Relaxed structures from a DFT study of vanadium (V, which isn't a vacancy) on Si's site in SiO2 (P3221)

They can include metastable forms and reference structures, such as a clean host or a free molecule. Learned potentials proposed many of the starting structures, and made any amorphous part.

A periodic cell (O96Si47V, charge +1), relaxed in HSE06:
144
Lattice="-12.4556 4.3147 0 -2.4911 -12.9442 0 7.4733 4.3147 10.9336" pbc="T T T"
Si -13.641 -6.371 0.015
Si -11.165 -2.056 0.011
O -4.72 -10.42 0.686
O -12.213 -6.112 0.715
O -7.237 -6.11 0.702
O -2.262 -6.116 0.693
O -9.747 -1.778 0.719
O -4.756 -1.809 0.698
O -12.264 2.514 0.665
O -7.176 2.548 0.691
O -2.24 -11.16 1.141
O -9.722 -6.845 1.116
O -4.75 -6.833 1.112
O -12.229 -2.517 1.134
O -7.251 -2.515 1.106
O -2.271 -2.529 1.103
O -9.644 1.782 1.078
O -4.706 1.801 1.134
Si -3.677 -10.891 1.822
Si -11.134 -6.558 1.822
Si -6.171 -6.57 1.822
Si -1.215 -6.605 1.812
Si -3.7 -2.266 1.823
Si -8.666 -2.249 1.822
V -11.136 2.029 1.822
Si -6.128 2.064 1.833
O -1.697 -7.968 2.512
O -11.62 -7.927 2.543
O -6.655 -7.932 2.533
O -9.144 -3.608 2.538
O -4.157 -3.633 2.529
O -6.652 0.703 2.51
O -1.673 0.675 2.504
O 0.789 -3.701 2.566
O -11.003 -5.415 2.947
O -6.037 -5.416 2.942
O -8.534 -1.077 2.924
O -3.548 -1.108 2.931
O -3.563 -9.752 2.959
O -1.109 -5.455 2.954
O 1.465 -1.066 2.98
O -6.029 3.216 2.952
Si -2.631 -8.635 3.648
Si -5.099 -4.317 3.649
Si -7.584 0.011 3.633
Si -2.611 -0.001 3.63
Si -7.58 -8.622 3.657
Si -0.205 -4.393 3.723
Si -10.065 -4.313 3.656
Si -10.022 4.391 3.713
O -3.558 -7.518 4.343
O -6.031 -3.201 4.341
O -8.532 1.128 4.316
O -3.542 1.105 4.332
O -8.525 -7.528 4.366
O -11.014 -3.22 4.365
O -1.084 -3.218 4.35
O 1.44 1.132 4.373
O -1.665 -0.697 4.74
O -1.691 -9.303 4.777
O -9.127 -5.004 4.769
O -4.162 -5.001 4.771
O 0.779 -5.035 4.802
O -6.664 -0.682 4.758
O -9.132 3.631 4.799
O -4.158 3.622 4.771
Si -8.651 -6.368 5.48
Si -3.671 -6.367 5.468
Si 1.314 -6.397 5.495
Si -6.168 -2.047 5.459
Si -1.2 -2.049 5.474
Si -8.651 2.242 5.479
Si -3.673 2.251 5.46
Si 1.295 2.293 5.495
O 0.242 -1.811 6.146
O -7.228 -6.115 6.191
O -2.231 -6.114 6.156
O -9.715 -1.778 6.166
O -4.745 -1.775 6.162
O -7.23 2.49 6.18
O -2.249 2.507 6.164
O 2.731 2.542 6.17
O 0.259 -6.853 6.619
O -4.725 -6.825 6.601
O -7.228 -2.517 6.58
O -2.259 -2.502 6.594
O 2.721 -2.546 6.57
O -4.736 1.771 6.575
O 0.241 1.804 6.608
O -7.237 6.123 6.594
Si -6.154 -6.577 7.299
Si -1.181 -6.585 7.289
Si -8.651 -2.254 7.284
Si 1.299 -2.274 7.279
Si -3.69 -2.239 7.289
Si -6.153 2.028 7.29
Si -1.197 2.05 7.295
Si 3.79 2.064 7.29
O -1.667 -7.966 7.959
O 3.299 -7.936 7.97
O -4.179 -3.61 7.983
O 0.799 -3.636 7.977
O -6.639 0.672 8.004
O -1.68 0.686 7.998
O 3.299 0.699 7.985
O -4.14 4.999 8.008
O -6.026 -5.432 8.433
O -1.064 -5.44 8.423
O 3.935 -5.429 8.414
O -3.564 -1.095 8.416
O 1.437 -1.113 8.387
O -6.017 3.192 8.399
O -1.077 3.209 8.412
O 3.906 3.22 8.409
Si 2.348 -8.604 9.084
Si -5.1 -4.301 9.104
Si -0.124 -4.32 9.11
Si -7.586 -0.009 9.119
Si -2.617 0.003 9.119
Si 2.367 -0.008 9.098
Si -5.091 4.298 9.1
Si -0.099 4.292 9.084
O 1.428 -7.502 9.802
O -6.037 -3.223 9.839
O -1.063 -3.212 9.807
O 3.924 -3.219 9.808
O -3.552 1.114 9.82
O 1.423 1.087 9.809
O -6.053 5.409 9.78
O -1.01 5.437 9.777
O -4.143 -4.985 10.227
O 0.816 -4.993 10.236
O -6.659 -0.697 10.246
O -1.686 -0.693 10.237
O 3.308 -0.697 10.212
O 0.823 3.613 10.213
O 5.773 3.634 10.206
O -4.185 3.637 10.261
Si 1.32 -6.353 10.931
Si -1.185 -2.058 10.929
Si 3.784 -2.062 10.922
Si 1.294 2.244 10.922
Si 6.191 2.245 10.866
Si -1.075 6.611 10.855

A periodic cell (O96Si47V, net moment 1 μB), relaxed in HSE06:
144
Lattice="-12.4556 4.3147 0 -2.4911 -12.9442 0 7.4733 4.3147 10.9336" pbc="T T T"
Si -8.628 -6.352 0.003
Si -3.666 -6.381 0.024
Si -11.158 -2.058 0.001
Si -1.224 -2.045 0.026
O -4.769 -10.457 0.58
O -12.059 -6.069 0.609
O -7.183 -6.096 0.669
O -2.238 -6.114 0.717
O -9.737 -1.791 0.708
O -4.764 -1.795 0.711
O -12.253 2.536 0.723
O -7.259 2.506 0.705
O -12.212 -2.537 1.124
O -7.251 -2.519 1.103
O -9.756 1.804 1.099
O -4.767 1.787 1.08
O -2.006 -11.174 1.186
O -9.636 -6.83 1.171
O -4.719 -6.834 1.158
O -2.285 -2.512 1.15
V -3.632 -10.967 1.823
Si -11.089 -6.553 1.809
Si -6.163 -6.583 1.823
Si -1.172 -6.571 1.837
Si -3.727 -2.302 1.837
Si -8.665 -2.25 1.823
Si -6.178 2.045 1.809
Si -11.166 2.082 1.823
O -6.668 -7.96 2.488
O -11.628 -7.906 2.496
O -4.214 -3.7 2.475
O -9.139 -3.609 2.543
O 0.826 -3.593 2.548
O -1.776 0.466 2.46
O -6.643 0.678 2.522
O -1.655 -7.922 2.567
O -11.01 -5.401 2.935
O -1.032 -5.404 2.94
O -8.527 -1.092 2.938
O 1.44 -1.064 2.923
O -6.042 3.197 2.929
O -6.076 -5.457 2.977
O -3.661 -1.221 3.037
O -3.506 -9.727 3.065
Si -7.587 -8.645 3.622
Si -5.131 -4.334 3.642
Si -7.585 0.005 3.644
Si -10.072 4.353 3.62
Si -2.571 -8.59 3.713
Si -10.071 -4.31 3.657
Si -0.099 -4.307 3.656
Si -2.696 -0.096 3.669
O -8.514 -7.54 4.336
O -6.047 -3.2 4.328
O -8.515 1.124 4.334
O -3.581 1.076 4.331
O 1.446 1.147 4.32
O -3.534 -7.491 4.382
O -11.004 -3.215 4.379
O -1.047 -3.22 4.371
O -9.144 3.647 4.738
O -4.151 3.605 4.73
O -1.62 -9.264 4.83
O -9.141 -5.024 4.764
O -4.192 -4.985 4.78
O 0.844 -5.004 4.763
O -6.662 -0.688 4.773
O -1.731 -0.716 4.798
Si -3.691 2.239 5.448
Si -8.665 2.281 5.448
Si -8.652 -6.391 5.458
Si 1.312 -6.365 5.486
Si -3.687 -6.337 5.493
Si -6.169 -2.058 5.462
Si -1.193 -2.066 5.486
Si 1.317 2.271 5.473
O -7.231 -6.124 6.167
O -2.258 -6.067 6.177
O -9.726 -1.79 6.205
O -4.742 -1.803 6.17
O 0.23 -1.762 6.173
O -7.252 2.538 6.177
O -2.266 2.48 6.155
O 2.743 2.483 6.184
O -4.742 -6.816 6.616
O 0.228 -6.812 6.592
O -7.234 -2.532 6.579
O -2.243 -2.543 6.609
O 2.714 -2.505 6.554
O -4.765 1.806 6.571
O 0.233 1.784 6.565
O -7.222 6.072 6.573
Si -6.177 -6.564 7.303
Si -1.199 -6.552 7.29
Si -8.646 -2.263 7.306
Si -3.674 -2.266 7.29
Si 1.3 -2.248 7.277
Si -1.19 2.041 7.274
Si 3.817 2.019 7.29
Si -6.181 2.076 7.29
O -1.689 -7.918 7.987
O 3.321 -7.939 8.015
O -4.149 -3.644 7.97
O 0.801 -3.616 7.964
O -6.655 0.715 8.009
O -1.663 0.684 8.001
O 3.335 0.661 8.006
O -4.169 5.026 8.026
O -6.062 -5.395 8.407
O -1.09 -5.392 8.402
O 3.968 -5.427 8.424
O -3.541 -1.11 8.409
O 1.446 -1.114 8.413
O -6.045 3.235 8.403
O -1.06 3.214 8.374
O 3.952 3.18 8.396
Si 2.357 -8.635 9.106
Si -5.087 -4.315 9.093
Si -0.141 -4.29 9.086
Si -7.567 0.001 9.132
Si -2.607 -0.001 9.117
Si 2.388 -0.018 9.121
Si -5.116 4.33 9.131
Si -0.126 4.311 9.094
O 1.359 -7.544 9.749
O -5.988 -3.173 9.781
O -1.06 -3.177 9.799
O 3.936 -3.232 9.849
O -3.546 1.111 9.806
O 1.448 1.09 9.816
O -6.06 5.428 9.841
O -1.071 5.397 9.817
O -4.161 -5.018 10.209
O 0.78 -5 10.197
O -6.615 -0.676 10.249
O 3.314 -0.711 10.243
O -4.19 3.622 10.246
O 0.814 3.608 10.201
O -1.679 -0.678 10.252
O 5.757 3.637 10.26
Si 1.252 -6.383 10.866
Si -6.042 -2.027 10.911
Si 1.295 2.252 10.923
Si -1.203 6.562 10.923

A periodic cell (O96Si47V, charge -1, net moment 2 μB), relaxed in HSE06:
144
Lattice="-12.4556 4.3147 0 -2.4911 -12.9442 0 7.4733 4.3147 10.9336" pbc="T T T"
Si -6.132 -10.678 0.016
Si -8.589 -6.394 0.048
V -13.584 -6.26 0.01
Si -11.17 -2.12 0.008
Si -1.201 -2.067 0.004
Si -6.19 -2.045 0.001
O -2.249 -6.113 0.633
O -4.723 -10.427 0.733
O -7.127 -6.093 0.662
O -11.87 -5.972 0.67
O -9.758 -1.822 0.73
O -4.767 -1.828 0.72
O -12.238 2.508 0.708
O -7.242 2.512 0.692
O -12.234 -2.576 1.125
O -7.258 -2.524 1.108
O -2.274 -2.515 1.126
O -9.736 1.799 1.1
O -4.742 1.817 1.109
O -4.686 -6.83 1.155
O -9.515 -6.885 1.271
O -2.24 -11.186 1.369
Si -11.008 -6.57 1.844
Si -6.124 -6.574 1.831
Si -1.221 -6.606 1.778
Si -8.67 -2.259 1.835
Si -3.698 -2.282 1.842
Si -11.156 2.06 1.812
Si -6.168 2.07 1.808
Si -3.691 -10.894 1.902
O -1.732 -7.953 2.495
O -11.623 -7.935 2.475
O -6.641 -7.934 2.523
O 0.828 -3.628 2.516
O -6.642 0.704 2.52
O -4.162 -3.65 2.556
O -9.123 -3.619 2.564
O -1.808 0.711 2.573
O -1.069 -5.428 2.884
O -8.517 -1.086 2.934
O 1.43 -1.095 2.919
O -6.038 3.227 2.924
O -3.666 -9.712 3.026
O -6.03 -5.431 2.968
O -3.6 -1.143 2.978
O -10.885 -5.519 3.079
Si -7.578 -8.631 3.637
Si -2.646 -8.634 3.638
Si -0.119 -4.345 3.607
Si -7.569 0.01 3.642
Si -10.084 4.346 3.586
Si -10.005 -4.341 3.706
Si -5.105 -4.322 3.682
Si -2.674 -0.03 3.689
O -3.522 -7.481 4.34
O -1.037 -3.24 4.336
O 1.44 1.117 4.325
O -8.505 -7.531 4.361
O -10.976 -3.261 4.402
O -6.045 -3.212 4.371
O -8.501 1.113 4.354
O -3.621 1.025 4.451
O 0.81 -5.059 4.715
O -6.622 -0.687 4.743
O -9.164 3.642 4.711
O -4.152 3.592 4.738
O -1.689 -9.315 4.751
O -9.018 -4.97 4.818
O -4.195 -5.005 4.826
O -1.687 -0.728 4.759
Si -8.66 2.303 5.433
Si 1.286 2.259 5.447
Si -8.625 -6.381 5.487
Si -3.677 -6.377 5.494
Si 1.31 -6.387 5.474
Si -1.178 -2.085 5.456
Si -6.166 -2.044 5.485
Si -3.709 2.243 5.502
O -7.239 2.645 6.112
O -7.206 -6.185 6.208
O -2.263 -6.093 6.209
O -9.745 -1.761 6.197
O -4.739 -1.812 6.194
O 0.239 -1.801 6.167
O -2.287 2.486 6.218
O 2.697 2.518 6.182
O -4.726 -6.943 6.578
O 0.227 -6.84 6.58
O -2.241 -2.564 6.563
O -7.258 -2.462 6.589
O 2.738 -2.481 6.56
O -4.791 1.848 6.625
O 0.211 1.778 6.554
O -7.251 6.126 6.567
Si -6.137 -6.674 7.309
Si -1.181 -6.566 7.307
Si -3.66 -2.322 7.288
Si -8.669 -2.212 7.322
Si 1.321 -2.236 7.285
Si -1.191 2.025 7.309
Si -6.243 2.107 7.264
Si 3.787 2.076 7.283
O -4.108 -3.727 7.922
O -6.83 0.742 7.851
O -1.666 -7.93 8.013
O 3.311 -7.911 7.997
O 0.841 -3.598 7.998
O -1.648 0.66 8.034
O 3.326 0.718 8.02
O -4.168 4.909 7.999
O -5.964 -5.547 8.424
O -1.012 -5.413 8.419
O 3.87 -5.381 8.444
O -3.494 -1.175 8.414
O 1.452 -1.072 8.395
O -6.119 3.21 8.436
O -1.026 3.191 8.415
O 3.923 3.247 8.382
Si 2.382 -8.616 9.108
Si -5.099 -4.337 9.064
Si -0.073 -4.309 9.123
Si -2.586 -0.063 9.142
Si 2.361 0.041 9.123
Si -7.688 0.125 9.088
Si -5.125 4.269 9.129
Si -0.119 4.32 9.121
O -6.076 -3.228 9.602
O 3.768 -3.039 9.668
O 1.448 -7.528 9.835
O -1.016 -3.228 9.849
O -3.527 1.052 9.822
O 1.395 1.158 9.771
O -6.034 5.397 9.833
O -1.072 5.421 9.805
O -4.153 -4.988 10.22
O 0.875 -5.002 10.224
O -4.199 3.554 10.236
O 5.789 3.597 10.212
O -1.649 -0.733 10.272
O 3.246 -0.594 10.313
O -6.746 -0.339 10.26
O 0.81 3.656 10.263
Si 3.767 -2.007 10.905
Si -1.198 6.591 10.916

A periodic cell (O96Si47V, charge +1), relaxed in DD-r2SCAN (41.7% exact exchange):
144
Lattice="-12.2604 4.2471 0 -2.4521 -12.7414 0 7.3562 4.2471 10.7833" pbc="T T T"
Si -13.417 -6.245 0.013
Si -10.976 -2.001 0.01
O -4.602 -10.255 0.643
O -2.179 -6.017 0.645
O -12.018 2.483 0.618
O -7.02 2.515 0.649
O -11.978 -6.01 0.665
O -7.078 -6.012 0.656
O -4.629 -1.777 0.65
O -9.544 -1.748 0.671
O -9.525 -6.74 1.137
O -4.628 -6.728 1.134
O -7.086 -2.475 1.133
O -2.181 -2.485 1.132
O -9.447 1.748 1.107
O -2.161 -10.986 1.16
O -11.991 -2.475 1.156
O -4.59 1.771 1.154
Si -3.607 -10.741 1.798
Si -10.951 -6.479 1.795
Si -6.061 -6.49 1.798
Si -1.183 -6.521 1.786
Si -8.516 -2.238 1.798
Si -3.626 -2.25 1.801
V -10.948 1.974 1.798
Si -6.022 2.011 1.81
O -1.691 -7.881 2.442
O -1.666 0.626 2.437
O -6.574 0.653 2.44
O -6.571 -7.85 2.462
O -11.469 -7.847 2.464
O 0.758 -3.686 2.489
O -9.026 -3.595 2.463
O -4.113 -3.615 2.459
O -10.859 -5.374 2.945
O -5.968 -5.37 2.939
O -1.12 -5.404 2.947
O -8.427 -1.102 2.925
O -3.519 -1.126 2.931
O -3.531 -9.636 2.953
O 1.406 -1.092 2.978
O -5.96 3.126 2.95
Si -7.488 -8.486 3.608
Si -2.614 -8.498 3.598
Si -9.937 -4.246 3.604
Si -5.045 -4.248 3.6
Si -7.492 0.011 3.586
Si -2.596 0.003 3.583
Si -0.227 -4.318 3.669
Si -9.895 4.319 3.656
O -3.526 -7.361 4.248
O -5.963 -3.111 4.246
O -1.086 -3.121 4.249
O -8.426 1.148 4.224
O -3.512 1.132 4.237
O -8.418 -7.367 4.267
O -10.871 -3.128 4.264
O 1.391 1.152 4.276
O -1.684 -9.115 4.746
O -9.01 -4.881 4.742
O -4.118 -4.88 4.743
O -6.579 -0.629 4.73
O -1.662 -0.639 4.717
O -4.116 3.611 4.747
O 0.745 -4.913 4.769
O -9.008 3.615 4.764
Si 1.304 -6.272 5.416
Si -8.504 -6.243 5.405
Si -3.601 -6.245 5.394
Si -6.059 -1.992 5.386
Si -1.167 -1.992 5.399
Si -8.501 2.232 5.403
Si -3.602 2.243 5.388
Si 1.289 2.28 5.419
O -2.152 -6.014 6.037
O 0.285 -1.78 6.026
O -9.519 -1.748 6.044
O -4.623 -1.749 6.043
O -2.165 2.475 6.044
O 2.736 2.504 6.048
O -7.069 -6.014 6.068
O -7.067 2.455 6.055
O -4.606 -6.72 6.547
O -7.071 -2.478 6.527
O -2.177 -2.469 6.538
O 2.727 -2.503 6.519
O -4.612 1.744 6.525
O -7.076 6.024 6.542
O 0.298 -6.746 6.561
O 0.284 1.778 6.555
Si -6.046 -6.495 7.198
Si -1.15 -6.502 7.19
Si 1.292 -2.259 7.181
Si -8.505 -2.24 7.184
Si -3.617 -2.229 7.19
Si -6.044 1.974 7.19
Si -1.164 1.999 7.196
Si 3.744 2.009 7.19
O -1.663 -7.878 7.818
O 3.222 -7.852 7.825
O -4.13 -3.597 7.841
O 0.767 -3.618 7.833
O 3.225 0.646 7.837
O -6.56 0.619 7.854
O -1.675 0.637 7.852
O -4.1 4.881 7.86
O -1.072 -5.39 8.342
O 3.843 -5.382 8.335
O -3.53 -1.118 8.336
O 1.386 -1.133 8.312
O -5.949 3.101 8.325
O -1.083 3.122 8.336
O 3.82 3.129 8.332
O -5.958 -5.384 8.353
Si 2.285 -8.47 8.96
Si -0.148 -4.251 8.985
Si -5.048 -4.233 8.98
Si -7.497 -0.007 8.992
Si -2.601 0.004 8.994
Si 2.303 -0.004 8.975
Si -5.038 4.231 8.977
Si -0.124 4.229 8.963
O 1.379 -7.346 9.633
O -1.071 -3.122 9.637
O 3.835 -3.124 9.633
O -3.523 1.136 9.649
O 1.376 1.115 9.637
O -5.983 5.361 9.616
O -1.022 5.393 9.61
O -5.971 -3.127 9.663
O -4.11 -4.867 10.13
O 0.781 -4.874 10.131
O -6.581 -0.64 10.143
O -1.681 -0.639 10.134
O 3.233 -0.64 10.112
O 0.788 3.603 10.115
O 5.663 3.618 10.103
O -4.137 3.623 10.156
Si 6.111 2.235 10.723
Si -1.051 6.532 10.71
Si 1.31 -6.232 10.782
Si -1.154 -2.002 10.779
Si 3.737 -2.005 10.772
Si 1.29 2.236 10.775

A periodic cell (O96Si47V, net moment 1 μB), relaxed in DD-r2SCAN (41.7% exact exchange):
144
Lattice="-12.2604 4.2471 0 -2.4521 -12.7414 0 7.3562 4.2471 10.7833" pbc="T T T"
Si -3.598 -6.257 0.021
Si -8.481 -6.232 0.004
Si -10.97 -2.005 0
Si -1.192 -1.992 0.025
O -4.643 -10.291 0.531
O -11.83 -5.971 0.573
O -7.029 -6.001 0.629
O -2.16 -6.012 0.669
O -9.536 -1.762 0.661
O -4.641 -1.763 0.664
O -12.015 2.499 0.675
O -7.093 2.467 0.656
O -11.976 -2.498 1.143
O -7.088 -2.484 1.126
O -9.553 1.774 1.125
O -4.638 1.763 1.111
O -1.932 -11.004 1.195
O -9.445 -6.722 1.187
O -4.603 -6.73 1.174
O -2.204 -2.478 1.169
V -3.56 -10.823 1.798
Si -10.906 -6.473 1.786
Si -6.054 -6.502 1.798
Si -1.145 -6.492 1.809
Si -3.654 -2.286 1.811
Si -8.516 -2.239 1.798
Si -10.978 2.026 1.798
Si -6.066 1.993 1.787
O -6.583 -7.873 2.422
O -11.465 -7.825 2.427
O -4.168 -3.675 2.41
O -1.765 0.418 2.402
O -1.66 -7.843 2.485
O -9.018 -3.597 2.47
O 0.788 -3.581 2.471
O -6.561 0.628 2.453
O -10.865 -5.357 2.932
O -1.043 -5.365 2.94
O -8.418 -1.117 2.935
O 1.391 -1.087 2.921
O -5.974 3.112 2.927
O -6.001 -5.408 2.967
O -3.626 -1.235 3.023
O -3.479 -9.619 3.064
Si -7.495 -8.506 3.575
Si -5.075 -4.265 3.592
Si -9.941 -4.241 3.607
Si -0.127 -4.24 3.605
Si -2.681 -0.093 3.619
Si -7.491 0.003 3.596
Si -9.939 4.284 3.571
Si -2.559 -8.459 3.658
O -8.407 -7.379 4.243
O -5.979 -3.116 4.235
O -8.408 1.141 4.241
O -3.551 1.099 4.233
O 1.399 1.166 4.228
O -3.503 -7.336 4.284
O -10.859 -3.12 4.277
O -1.06 -3.126 4.267
O -9.023 -4.9 4.74
O -4.144 -4.866 4.747
O 0.804 -4.879 4.738
O -6.577 -0.639 4.743
O -9.02 3.629 4.71
O -4.11 3.591 4.706
O -1.612 -9.078 4.792
O -1.731 -0.664 4.771
Si -8.503 -6.265 5.387
Si -3.614 -6.215 5.416
Si 1.304 -6.24 5.41
Si -6.059 -2.007 5.388
Si -1.164 -2.012 5.408
Si -3.619 2.225 5.373
Si -8.516 2.265 5.376
Si 1.313 2.26 5.397
O -7.069 -6.02 6.046
O -4.621 -1.775 6.05
O 0.272 -1.735 6.047
O -2.182 2.443 6.033
O -2.173 -5.972 6.053
O -9.526 -1.758 6.08
O -7.089 2.497 6.054
O 2.752 2.45 6.056
O 0.273 -6.708 6.541
O -7.074 -2.497 6.526
O 2.719 -2.467 6.506
O -4.64 1.771 6.519
O 0.28 1.761 6.514
O -7.058 5.979 6.527
O -4.62 -6.707 6.561
O -2.161 -2.509 6.554
Si -6.066 -6.482 7.202
Si -1.167 -6.474 7.19
Si -8.499 -2.251 7.205
Si -3.602 -2.256 7.19
Si 1.29 -2.235 7.177
Si -6.069 2.017 7.19
Si -1.157 1.988 7.174
Si 3.769 1.966 7.19
O -1.684 -7.838 7.839
O -4.104 -3.63 7.826
O 0.762 -3.6 7.819
O 3.239 -7.856 7.866
O -1.657 0.63 7.853
O 3.255 0.607 7.852
O -6.571 0.657 7.861
O -4.127 4.906 7.874
O -5.99 -5.351 8.332
O -1.098 -5.351 8.326
O 3.879 -5.383 8.347
O -3.508 -1.133 8.33
O 1.391 -1.135 8.334
O -5.974 3.14 8.326
O -1.071 3.123 8.3
O 3.858 3.089 8.323
Si 2.29 -8.501 8.983
Si -5.033 -4.245 8.971
Si -0.167 -4.225 8.964
Si -7.474 -0.001 9.007
Si -2.589 -0.003 8.991
Si 2.32 -0.016 8.993
Si -0.152 4.245 8.97
Si -5.06 4.26 9.003
O 1.311 -7.391 9.587
O -5.916 -3.08 9.609
O -1.07 -3.092 9.633
O -3.515 1.129 9.636
O 1.399 1.117 9.64
O -1.081 5.358 9.641
O 3.849 -3.14 9.674
O -5.989 5.379 9.669
O -4.119 -4.892 10.112
O 0.748 -4.882 10.096
O 3.237 -0.656 10.137
O -6.533 -0.623 10.147
O -1.668 -0.627 10.145
O -4.14 3.605 10.139
O 0.775 3.597 10.103
O 5.647 3.619 10.151
Si 1.249 -6.26 10.721
Si -5.936 -1.972 10.761
Si 1.287 2.241 10.773
Si -1.169 6.484 10.775

A periodic cell (O96Si47V, charge -1, net moment 2 μB), relaxed in DD-r2SCAN (41.7% exact exchange):
144
Lattice="-12.2604 4.2471 0 -2.4521 -12.7414 0 7.3562 4.2471 10.7833" pbc="T T T"
Si -6.021 -10.488 0.014
Si -8.447 -6.274 0.042
V -13.358 -6.131 0.005
Si -10.988 -2.065 0.001
O -6.978 -6.001 0.619
O -2.181 -6.003 0.589
O -11.636 -5.868 0.634
O -7.082 2.491 0.635
O -4.598 -10.27 0.686
O -9.563 -1.793 0.678
O -4.644 -1.787 0.666
O -11.994 2.465 0.654
O -12.009 -2.533 1.135
O -7.096 -2.481 1.124
O -2.191 -2.477 1.139
O -9.531 1.772 1.122
O -4.624 1.79 1.129
O -4.575 -6.728 1.16
O -9.328 -6.781 1.277
O -2.157 -11.016 1.386
Si -1.199 -6.519 1.746
Si -10.822 -6.485 1.817
Si -6.019 -6.496 1.8
Si -3.627 -2.265 1.807
Si -8.523 -2.246 1.804
Si -10.965 2.006 1.784
Si -6.063 2.022 1.775
Si -3.616 -10.752 1.875
O -6.555 -7.853 2.45
O -1.734 -7.863 2.422
O -11.461 -7.843 2.402
O -11.463 0.636 2.444
O -6.571 0.658 2.434
O -8.998 -3.609 2.483
O -4.12 -3.633 2.473
O -1.79 0.648 2.495
O -1.081 -5.377 2.875
O -8.411 -1.111 2.928
O 1.385 -1.112 2.91
O -5.973 3.14 2.917
O -3.631 -9.603 3.013
O -5.959 -5.386 2.955
O -3.567 -1.165 2.967
O -10.739 -5.467 3.066
Si -9.952 4.283 3.532
Si -7.489 -8.491 3.583
Si -2.635 -8.498 3.584
Si -9.876 -4.269 3.648
Si -5.049 -4.255 3.621
Si -0.148 -4.272 3.554
Si -7.479 0.012 3.582
Si -2.66 -0.028 3.633
O -3.502 -7.33 4.242
O -1.054 -3.139 4.226
O 1.392 1.138 4.234
O -8.401 -7.366 4.257
O -10.829 -3.16 4.288
O -5.972 -3.125 4.268
O -8.397 1.134 4.251
O -3.594 1.062 4.331
O -1.684 -9.126 4.716
O 0.762 -4.931 4.694
O -1.698 -0.671 4.741
O -6.533 -0.632 4.7
O -9.037 3.632 4.676
O -4.117 3.585 4.715
O -4.144 -4.887 4.782
O -8.906 -4.847 4.784
Si -8.477 -6.254 5.406
Si -3.604 -6.253 5.411
Si 1.301 -6.261 5.394
Si -6.055 -1.988 5.399
Si -1.154 -2.029 5.377
Si -3.642 2.231 5.42
Si -8.512 2.292 5.352
Si 1.28 2.251 5.372
O 0.277 -1.771 6.039
O -7.079 2.601 5.987
O -7.041 -6.083 6.071
O -2.173 -5.997 6.073
O -4.618 -1.783 6.066
O -9.545 -1.725 6.068
O -2.208 2.445 6.088
O 2.706 2.49 6.056
O -4.6 -6.822 6.527
O 0.276 -6.741 6.525
O -2.16 -2.537 6.507
O -7.099 -2.421 6.524
O 2.738 -2.435 6.5
O 0.257 1.758 6.504
O -7.086 6.03 6.515
O -4.672 1.806 6.565
Si -6.029 -6.587 7.202
Si -1.147 -6.487 7.199
Si -3.592 -2.312 7.183
Si -8.52 -2.194 7.215
Si 1.309 -2.219 7.179
Si -1.162 1.975 7.206
Si 3.743 2.023 7.18
Si -6.133 2.05 7.157
O -6.747 0.695 7.706
O 3.237 -7.822 7.846
O -4.073 -3.711 7.776
O 0.807 -3.58 7.848
O -4.125 4.796 7.842
O -1.666 -7.847 7.856
O -1.644 0.61 7.885
O 3.249 0.666 7.865
O -5.91 -5.493 8.342
O -1.018 -5.37 8.336
O -3.462 -1.2 8.33
O 1.393 -1.087 8.308
O -6.047 3.122 8.343
O -1.047 3.11 8.334
O 3.84 3.155 8.306
O 3.785 -5.327 8.357
Si -5.058 -4.266 8.933
Si 2.322 -8.477 8.98
Si -0.097 -4.242 8.994
Si -2.57 -0.065 9.014
Si 2.295 0.042 8.99
Si -7.597 0.129 8.955
Si -5.07 4.205 8.994
Si -0.147 4.256 8.989
O -6.015 -3.135 9.421
O 3.682 -2.955 9.501
O -3.5 1.068 9.648
O 1.353 1.181 9.599
O -1.079 5.382 9.629
O 1.4 -7.367 9.66
O -1.029 -3.141 9.675
O -5.964 5.354 9.65
O -4.127 -4.865 10.11
O 0.843 -4.879 10.119
O -6.663 -0.283 10.138
O -4.153 3.54 10.121
O 0.773 3.641 10.148
O 5.683 3.588 10.107
O -1.637 -0.681 10.16
O 3.172 -0.549 10.193
Si 3.715 -1.953 10.748
Si 6.19 2.236 10.78
Si 1.277 2.262 10.778
Si -1.168 6.518 10.761
